Relaxed structures: Fm-3m RbBr(110) on Pm-3m KMnF3(110)

3 cells of RbBr(110) on 2 of KMnF3(110), with [1-1-2] along [001]; the film is strained by −1.1% and −1.1% in the plane and +0.9% along its normal. The learned potential PET-MAD placed the film on the substrate, for up to three pairs of terminations. DFT then relaxed up to 6 Å on each side of the interface, with the rest of the substrate held and the rest of the film rigid, and the same atoms of each slab alone.

The interface (24 Br, 84 F, 28 K, 28 Mn and 24 Rb atoms), relaxed in r2SCAN+rVV10:
188
Lattice="0 8.3057 0 -11.7461 0 0 0 0 51.84" pbc="T T F"
F -7.279 0.002 6.763
F -1.406 0.002 6.763
F -7.279 4.152 6.763
F -1.406 4.152 6.763
K -8.562 2.078 7.811
K -2.688 2.078 7.811
K -8.561 6.231 7.81
K -2.688 6.231 7.81
Mn -5.88 0.002 7.999
Mn -0.006 0.002 7.999
F -11.497 2.079 7.991
F -5.624 2.079 7.991
Mn -5.88 4.155 7.998
Mn -0.007 4.155 7.998
F -11.495 6.231 7.992
F -5.622 6.231 7.992
F -10.097 0 9.086
F -4.224 0 9.086
F -10.1 4.153 9.088
F -4.227 4.153 9.088
F -7.207 0.001 9.486
F -1.334 0.001 9.486
F -7.207 4.154 9.487
F -1.334 4.154 9.487
Mn -8.806 0.001 10.687
Mn -2.933 0.001 10.687
K -11.707 2.078 10.736
F -8.846 2.078 10.702
K -5.834 2.078 10.736
F -2.973 2.078 10.702
Mn -8.807 4.154 10.686
Mn -2.934 4.154 10.686
K -11.706 6.23 10.736
F -8.847 6.232 10.702
K -5.832 6.23 10.736
F -2.974 6.232 10.702
F -10.278 0 12.083
F -7.341 0 12.083
F -4.405 0 12.083
F -1.468 0 12.083
F -10.278 4.153 12.083
F -7.341 4.153 12.083
F -4.405 4.153 12.083
F -1.468 4.153 12.083
Mn -5.873 0 13.551
Mn 0 0 13.551
K -8.81 2.076 13.551
F -5.873 2.076 13.551
K -2.937 2.076 13.551
F 0 2.076 13.551
Mn -5.873 4.153 13.551
Mn 0 4.153 13.551
K -8.81 6.229 13.551
F -5.873 6.229 13.551
K -2.937 6.229 13.551
F 0 6.229 13.551
F -10.278 0 15.02
F -7.341 0 15.02
F -4.405 0 15.02
F -1.468 0 15.02
F -10.278 4.153 15.02
F -7.341 4.153 15.02
F -4.405 4.153 15.02
F -1.468 4.153 15.02
Mn -8.81 0 16.488
Mn -2.937 0 16.488
F -8.81 2.076 16.488
K -5.873 2.076 16.488
F -2.937 2.076 16.488
K 0 2.076 16.488
Mn -8.81 4.153 16.488
Mn -2.937 4.153 16.488
F -8.81 6.229 16.488
K -5.873 6.229 16.488
F -2.937 6.229 16.488
K 0 6.229 16.488
F -10.278 0 17.956
F -7.341 0 17.956
F -4.405 0 17.956
F -1.468 0 17.956
F -10.278 4.153 17.956
F -7.341 4.153 17.956
F -4.405 4.153 17.956
F -1.468 4.153 17.956
Mn -5.873 0 19.424
Mn 0 0 19.424
K -8.81 2.076 19.424
F -5.873 2.076 19.424
K -2.937 2.076 19.424
F 0 2.076 19.424
Mn -5.873 4.153 19.424
Mn 0 4.153 19.424
K -8.81 6.229 19.424
F -5.873 6.229 19.424
K -2.937 6.229 19.424
F 0 6.229 19.424
F -10.278 0 20.893
F -7.341 0 20.893
F -4.405 0 20.893
F -1.468 0 20.893
F -10.278 4.153 20.893
F -7.341 4.153 20.893
F -4.405 4.153 20.893
F -1.468 4.153 20.893
K -0.005 2.011 22.325
F -8.823 2.073 22.3
F -2.932 2.07 22.305
Mn -8.784 4.144 22.337
F -8.797 6.233 22.336
K -5.873 6.196 22.283
K -11.706 6.272 22.311
Mn -8.801 0.008 22.37
Mn -2.905 0.009 22.413
K -5.81 2.093 22.405
Mn -2.958 4.131 22.377
F -3.07 6.227 22.384
F -1.285 4.214 23.578
F -1.23 8.212 23.638
F -7.175 4.096 23.669
F -10.166 0.037 23.931
F -7.285 0.082 23.858
F -4.291 4.015 24.043
F -10.107 4.108 23.95
F -4.227 0.148 24.063
F -5.876 6.255 24.973
F -11.65 2.082 25.147
K -8.787 2.115 25.061
Mn -0.015 4.15 25.141
K -8.691 6.192 25.05
K -2.94 6.158 25.102
F -11.356 6.195 25.238
Mn -5.832 8.294 25.336
F -6.006 2.065 25.437
Mn -5.969 4.195 25.41
Mn -11.733 8.275 25.396
K -2.744 2.214 25.629
F -1.762 8.076 26.293
F -7.769 4.177 26.417
F -1.482 4.486 26.359
F -5.77 8.123 27.295
Br -9.645 8.202 27.417
Br -4.6 4.544 27.662
Rb -7.012 2.17 28.241
Rb -11.394 5.11 28.32
Rb -3.249 7.79 28.5
Br -1.26 2.159 28.586
Rb -7.036 6.444 29.328
Br -9.024 3.814 30.417
Br -5.316 0.79 30.744
Rb -10.937 0.912 30.719
Rb -3.275 3.587 30.762
Br -1.284 6.427 30.78
Rb -7.128 2.29 33.097
Br -1.255 2.29 33.097
Rb -11.043 5.059 33.097
Br -5.17 5.059 33.097
Br -9.085 7.828 33.097
Rb -3.212 7.828 33.097
Rb -11.043 0.906 35.544
Br -5.17 0.906 35.544
Br -9.085 3.675 35.544
Rb -3.212 3.675 35.544
Rb -7.128 6.443 35.544
Br -1.255 6.443 35.544
Rb -7.128 2.29 37.991
Br -1.255 2.29 37.991
Rb -11.043 5.059 37.991
Br -5.17 5.059 37.991
Br -9.085 7.828 37.991
Rb -3.212 7.828 37.991
Rb -11.043 0.906 40.438
Br -5.17 0.906 40.438
Br -9.085 3.675 40.438
Rb -3.212 3.675 40.438
Rb -7.128 6.443 40.438
Br -1.255 6.443 40.438
Rb -7.119 2.295 42.918
Br -1.254 2.303 42.924
Rb -11.034 5.064 42.918
Br -5.169 5.072 42.924
Br -9.084 7.84 42.924
Rb -3.203 7.832 42.918
Rb -11.05 0.912 45.266
Br -5.163 0.904 45.279
Br -9.079 3.673 45.279
Rb -3.219 3.68 45.266
Rb -7.134 6.449 45.266
Br -1.248 6.441 45.279

The strained slab of Fm-3m RbBr(110) alone (24 Br and 24 Rb atoms), relaxed in r2SCAN+rVV10:
48
Lattice="0 8.3057 0 -11.7461 0 0 0 0 30.24" pbc="T T F"
Rb -7.181 2.289 6.631
Br -1.292 2.283 6.62
Rb -11.085 5.047 6.633
Br -5.2 5.042 6.601
Br -9.123 7.818 6.609
Rb -3.256 7.829 6.629
Rb -11.077 0.896 8.981
Br -5.211 0.909 8.972
Br -9.127 3.673 8.98
Rb -3.254 3.672 8.972
Rb -7.156 6.433 8.965
Br -1.297 6.44 8.975
Rb -7.167 2.282 11.458
Br -1.294 2.282 11.458
Rb -11.082 5.051 11.458
Br -5.209 5.051 11.458
Br -9.125 7.819 11.458
Rb -3.252 7.819 11.458
Rb -11.082 0.898 13.905
Br -5.209 0.898 13.905
Br -9.125 3.666 13.905
Rb -3.252 3.666 13.905
Rb -7.167 6.435 13.905
Br -1.294 6.435 13.905
Rb -7.167 2.282 16.351
Br -1.294 2.282 16.351
Rb -11.082 5.051 16.351
Br -5.209 5.051 16.351
Br -9.125 7.819 16.351
Rb -3.252 7.819 16.351
Rb -11.082 0.898 18.798
Br -5.209 0.898 18.798
Br -9.125 3.666 18.798
Rb -3.252 3.666 18.798
Rb -7.167 6.435 18.798
Br -1.294 6.435 18.798
Rb -7.158 2.287 21.279
Br -1.293 2.295 21.285
Rb -11.073 5.056 21.279
Br -5.208 5.063 21.285
Br -9.124 7.832 21.285
Rb -3.243 7.824 21.279
Rb -11.089 0.903 23.627
Br -5.203 0.896 23.639
Br -9.118 3.664 23.639
Rb -3.258 3.672 23.627
Rb -7.174 6.441 23.627
Br -1.287 6.433 23.639
